Relaxed surfaces of Na3HgBiO (Cmcm)

Miller indices refer to the conventional cell with roughly a = 4.7 Å, b = 24.3 Å, c = 4.7 Å. A slab's termination, or an adsorbate's site, needn't be the most stable one. Unless it was free, the lattice is the bulk crystal's, which may come from another functional.

A (001) slab (6 Bi, 6 Hg, 18 Na and 6 O atoms), relaxed in r2SCAN:
36
Lattice="4.6569 0 0 -2.3284 11.8378 0 0 0 26.829" pbc="T T F"
Na 2.328 1.3 7.307
Bi 0 7.712 7.258
Na 0 3.435 7.444
Hg 2.328 5.992 7.456
O 0 1.219 7.573
Na 2.328 10.815 7.707
Bi 2.328 3.94 9.687
Hg 0 5.947 9.775
Na 0 0.962 9.894
Na 2.328 8.247 9.873
Na 0 10.225 9.939
O 2.328 10.464 9.944
Na 0 3.564 12.147
Hg 2.328 5.929 12.145
O 0 1.33 12.227
Na 2.328 1.532 12.206
Bi 0 7.813 12.301
Na 2.328 10.847 12.263
Bi 2.328 4.024 14.528
Na 0 0.991 14.566
Na 0 10.306 14.623
O 2.328 10.508 14.602
Hg 0 5.909 14.684
Na 2.328 8.274 14.682
O 0 1.374 16.885
Na 2.328 1.613 16.89
Na 2.328 10.875 16.935
Na 0 3.591 16.956
Hg 2.328 5.891 17.054
Bi 0 7.898 17.142
Na 0 1.023 19.122
O 2.328 10.618 19.256
Hg 0 5.846 19.373
Na 2.328 8.403 19.385
Na 0 10.538 19.522
Bi 2.328 4.126 19.571

A (111) slab (8 Bi, 8 Hg, 24 Na and 8 O atoms), relaxed in r2SCAN with the first 18 atoms held:
48
Lattice="6.6904 0 0 1.6207 11.9553 0 0 0 28.0589" pbc="T T F"
O 0.862 1.188 11.731
Na 0.862 3.392 12.042
Bi 4.207 3.836 12.105
Bi 7.553 7.652 12.644
Na 4.207 8.096 12.706
O 4.207 10.3 13.018
Na 2.587 0.621 13.339
Na 5.932 1.155 13.414
Hg 2.587 5.524 14.031
Hg 5.932 5.496 14.027
Na 2.587 9.866 14.645
Na 5.932 10.4 14.72
O 4.311 0.72 15.041
Na 4.311 2.925 15.353
Bi 0.966 3.368 15.415
Bi 4.311 7.184 15.954
Na 7.656 7.628 16.017
O 7.656 9.832 16.328
Hg 2.769 5.983 7.593
Na 3.896 2.446 8.015
Na 6.558 10.912 8.08
Bi 0.91 3.969 8.249
Bi 4.68 7.957 8.268
Na 3.388 11.248 8.68
O 3.714 0.467 9.073
Na 1.693 8.595 9.403
O 8.078 10.713 9.629
Na 5.909 0.91 10.117
Hg 4.547 5.917 10.236
Na 2.451 1.71 10.348
Hg 0.936 5.859 10.399
Na 5.831 10.49 10.96
Na 2.575 10.88 11.552
Na 5.944 0.14 16.507
Na 2.688 0.531 17.099
Hg 0.892 5.161 17.66
Na 6.068 9.31 17.711
Hg 3.971 5.103 17.823
Na 2.61 10.111 17.941
O 0.441 0.307 18.43
Na 6.826 2.425 18.656
O 4.805 10.553 18.986
Na 6.751 11.727 19.379
Bi 3.839 3.063 19.791
Bi 7.609 7.051 19.81
Na 1.961 0.108 19.979
Na 4.622 8.574 20.044
Hg 5.75 5.037 20.465
